Relaxed point defects in Pr2NiGe3 (P6/mmm)

Each is one defect in a periodic cell, named by the atoms that it adds and removes. Nearby atoms may have rearranged, and its site needn't be the most stable one. Unless it was free, the lattice is the bulk crystal's, which may come from another functional.

One Pr vacancy (Ge24Ni8Pr15), relaxed in r2SCAN:
47
Lattice="-8.3081 0 -4.3123 4.1541 7.195 -4.3123 8.3081 -14.3901 0" pbc="T T T"
Pr -2.087 3.614 -8.621
Ge 2.005 -5.957 -6.458
Ni 0.012 -4.804 -6.463
Ge 4.157 -4.715 -6.458
Ge 0.001 -2.499 -6.476
Ni 4.154 -2.412 -6.463
Ge 2.164 -1.25 -6.476
Ge -2.167 -1.246 -6.471
Ge -2.167 1.253 -6.475
Ge 2.163 1.254 -6.471
Ni -4.163 2.406 -6.473
Ge -0.001 2.503 -6.475
Ge -4.155 4.71 -6.454
Ni -0.002 4.808 -6.473
Ge -2.001 5.953 -6.454
Ge 2.001 -8.443 -6.442
Ge 6.311 -5.955 -6.442
Pr 2.075 -10.807 -4.308
Pr 0.006 -7.193 -4.306
Pr 4.153 -7.194 -4.312
Pr 8.321 -7.2 -4.308
Pr -2.073 -3.593 -4.318
Pr 2.077 -3.598 -4.312
Pr 6.227 -3.602 -4.306
Pr -4.167 0.005 -4.316
Pr 0.001 -0.001 -4.313
Pr 4.148 -0.002 -4.318
Pr -2.077 3.598 -4.312
Pr 2.079 3.612 -4.316
Ge 6.155 -13.148 -2.17
Ni 4.156 -12.003 -2.152
Ge 8.309 -11.905 -2.17
Ni 8.317 -9.601 -2.152
Ge 1.991 -8.449 -2.153
Ge 6.321 -5.949 -2.153
Ni 0 -4.783 -2.161
Ge -0.003 -2.48 -2.167
Ni 4.142 -2.391 -2.161
Ge -2.157 -1.241 -2.182
Ge 2.149 -1.238 -2.167
Ge 2.153 1.248 -2.182
Ge 4.155 -9.698 -2.149
Ge 6.321 -8.448 -2.149
Ge 1.99 -5.945 -2.149
Ge 4.153 -4.696 -2.149
Pr 6.241 -10.81 -0.003
Pr 4.154 -7.195 0

One Ni vacancy (Ge24Ni7Pr16), relaxed in r2SCAN:
47
Lattice="-8.3081 0 -4.3123 4.1541 7.195 -4.3123 8.3081 -14.3901 0" pbc="T T T"
Pr 4.154 -7.189 -8.611
Ge 1.985 -8.45 -6.478
Ge 2.007 -5.948 -6.461
Ge 6.303 -5.946 -6.46
Ni 0.001 -4.796 -6.468
Ge 4.155 -4.646 -6.469
Ge 0.006 -2.483 -6.475
Ge -2.172 -1.251 -6.458
Ge 2.208 -1.274 -6.468
Ge -2.164 1.249 -6.482
Ge 2.156 1.236 -6.477
Ni -4.158 2.396 -6.468
Ge -0.001 2.502 -6.467
Ge -4.155 4.697 -6.455
Ni 0.002 4.798 -6.468
Ge -1.988 5.943 -6.469
Pr 2.089 -10.799 -4.307
Pr 6.225 -10.793 -4.308
Pr 0.003 -7.172 -4.315
Pr 4.15 -7.192 -4.311
Pr 8.309 -7.185 -4.311
Pr -2.068 -3.602 -4.313
Pr 2.06 -3.61 -4.311
Pr 6.253 -3.607 -4.31
Pr 10.366 -3.606 -4.313
Pr -4.156 0.004 -4.308
Pr 0.005 -0.003 -4.325
Pr 4.155 0.014 -4.318
Pr 2.08 3.594 -4.317
Ge 6.149 -13.143 -2.156
Ni 4.158 -11.991 -2.154
Ge 8.308 -11.893 -2.162
Ge 4.148 -9.676 -2.157
Ge 1.946 -8.47 -2.156
Ge 6.325 -8.446 -2.159
Ge 2.003 -5.96 -2.156
Ge 6.317 -5.946 -2.156
Ni 0.003 -4.794 -2.158
Ge 4.156 -4.689 -2.153
Ge 0 -2.494 -2.156
Ni 4.149 -2.396 -2.212
Ge -2.162 -1.248 -2.156
Ge 2.159 1.247 -2.156
Ni 8.308 -9.599 -2.1
Ge 2.163 -1.249 -2.15
Pr 4.155 -7.2 -0.001
Pr 2.074 -3.602 -0.004

One Ge vacancy (Ge23Ni8Pr16), relaxed in r2SCAN:
47
Lattice="-8.3081 0 -4.3123 4.1541 7.195 -4.3123 8.3081 -14.3901 0" pbc="T T T"
Pr 4.158 -7.212 -8.597
Pr 2.078 -3.617 -8.581
Ge 1.974 -8.42 -6.484
Ge 2.108 -5.895 -6.464
Ge 6.209 -5.895 -6.474
Ni 0 -4.828 -6.491
Ge -0.035 -2.517 -6.486
Ni 4.158 -2.287 -6.463
Ge 2.126 -1.256 -6.483
Ge -2.179 -1.248 -6.467
Ge -2.173 1.247 -6.473
Ge 2.169 1.243 -6.477
Ge -0.002 2.486 -6.463
Ni 0.005 4.778 -6.475
Ge -1.964 5.971 -6.453
Ni -4.163 2.403 -6.449
Ge -4.152 4.71 -6.45
Pr 2.063 -3.615 -4.361
Pr 6.228 -3.613 -4.367
Pr 2.092 -10.808 -4.277
Pr 0.023 -7.178 -4.343
Pr 4.166 -7.207 -4.334
Pr 8.315 -7.16 -4.308
Pr -6.225 -3.597 -4.308
Pr -2.093 -3.602 -4.325
Pr -4.174 0.018 -4.288
Pr -0.008 -0.007 -4.318
Pr 4.151 -0.012 -4.322
Pr -2.06 3.595 -4.306
Pr 2.075 3.595 -4.295
Ge 6.156 -13.153 -2.182
Ge 2.038 -8.447 -2.191
Ge 6.331 -8.448 -2.176
Ni 0.002 -4.794 -2.2
Ge 4.147 -4.706 -2.217
Ge 0 -2.499 -2.15
Ni 4.149 -2.41 -2.213
Ge 2.163 1.236 -2.187
Ni 4.16 -12.017 -2.12
Ge 8.315 -11.911 -2.098
Ge 4.191 -9.709 -2.149
Ni 8.312 -9.619 -2.097
Ge 6.304 -5.952 -2.137
Ge 1.987 -5.948 -2.125
Ge -2.164 -1.256 -2.143
Ge 2.163 -1.255 -2.138
Pr 4.152 -7.196 -0.005
